Relaxed structures: Pmn21 Cu2HgSiSe4(110) on P42/nmc ZrO2(101)

1 cell of Cu2HgSiSe4(110) on 3 of ZrO2(101), with [001] along [10-1]; the film is strained by +2.9% and −3.8% in the plane and +0.2% along its normal. The learned potential PET-MAD placed the film on the substrate, for up to three pairs of terminations. DFT then relaxed up to 6 Å on each side of the interface, with the rest of the substrate held and the rest of the film rigid, and the same atoms of each slab alone.

The strained slab of Pmn21 Cu2HgSiSe4(110) alone (20 Cu, 10 Hg, 40 Se and 10 Si atoms), relaxed in r2SCAN+rVV10:
80
Lattice="0 6.3232 0 -10.7875 0 0 0 0 38.4" pbc="T T F"
Se -5.352 0.544 6.774
Se -8.09 4.116 7.238
Hg -5.776 3 7.52
Se -1.814 0.766 7.844
Cu -7.348 6.28 7.849
Si -3.876 0.091 8.469
Se -3.647 4.123 8.559
Cu -1.61 2.871 8.74
Se -8.975 1.058 9.091
Si -8.714 3.321 9.279
Cu -0.405 0.347 9.691
Se -10.781 4.235 9.655
Cu -4.874 3.258 10.418
Se -4.612 0.881 10.509
Hg -7.197 0.134 10.886
Se -7.172 3.793 10.932
Se -0.98 0.645 11.989
Hg -1.014 3.277 11.972
Cu -3.278 0.089 12.331
Se -3.542 4.046 12.343
Cu -8.002 3.25 13.102
Se -8.126 0.895 13.342
Si -10.258 0.096 13.646
Se -10.101 4.154 13.799
Se -4.4 0.992 14.226
Si -4.219 3.26 14.386
Se -6.355 4.057 14.683
Cu -6.487 0.099 14.935
Se -0.155 0.89 15.685
Cu -0.422 3.252 15.697
Hg -2.719 0.109 16.085
Se -2.742 3.787 16.071
Se -7.245 0.618 17.145
Hg -7.274 3.261 17.107
Cu -9.564 0.089 17.51
Se -9.828 4.046 17.522
Cu -3.501 3.25 18.28
Se -3.625 0.895 18.521
Si -5.756 0.096 18.825
Se -5.6 4.154 18.977
Se -10.687 0.992 19.405
Si -10.505 3.26 19.565
Se -1.854 4.057 19.861
Cu -1.985 0.099 20.113
Se -6.441 0.89 20.864
Cu -6.708 3.252 20.876
Hg -9.005 0.109 21.264
Se -9.028 3.787 21.25
Se -2.743 0.618 22.324
Hg -2.772 3.261 22.286
Cu -5.063 0.089 22.688
Se -5.326 4.046 22.7
Cu -9.787 3.25 23.459
Se -9.911 0.895 23.699
Si -1.255 0.096 24.003
Se -1.098 4.154 24.156
Se -6.185 0.992 24.583
Si -6.004 3.26 24.744
Se -8.14 4.057 25.04
Cu -8.271 0.099 25.292
Se -1.939 0.89 26.043
Cu -2.207 3.252 26.055
Hg -4.503 0.109 26.442
Se -4.526 3.787 26.429
Se -9.1 0.635 27.466
Hg -9.094 3.293 27.502
Se -0.887 4.04 27.893
Cu -0.606 0.097 27.968
Cu -5.072 3.501 28.741
Se -5.505 1.071 28.756
Si -7.568 0.152 29.122
Se -7.313 4.223 29.294
Cu -3.907 6.016 29.691
Se -1.855 0.952 29.826
Si -1.639 3.243 29.933
Cu -8.944 3.121 30.54
Se -3.685 3.92 30.602
Hg -10.514 6.181 30.909
Se -8.193 0.96 31.157
Se -0.154 3.709 31.608
